Relaxed crystal structures

CaCe2N3 (P63/mmc), relaxed in r2SCAN:
{"group": "P6_3/mmc", "cell": {"a": 3.567, "c": 17.538}, "sites": [["Ca", "2b", 0, 0, 0.25], ["Ce", "4f", "1/3", "2/3", 0.0864], ["N", "2a", 0, 0, 0], ["N", "4f", "1/3", "2/3", 0.6571]]}

CaCe2N3 (C2/m), relaxed in r2SCAN:
{"group": "C2/m", "cell": {"a": 6.192, "b": 10.723, "c": 6.163, "beta": 109.51}, "sites": [["Ca", "4g", 0, 0.1662, 0], ["Ce", "2b", 0, 0.5, 0], ["Ce", "2c", 0, 0, 0.5], ["Ce", "4h", 0, 0.6674, 0.5], ["N", "4i", 0.2694, 0, 0.263], ["N", "8j", 0.2472, 0.3408, 0.2646]]}
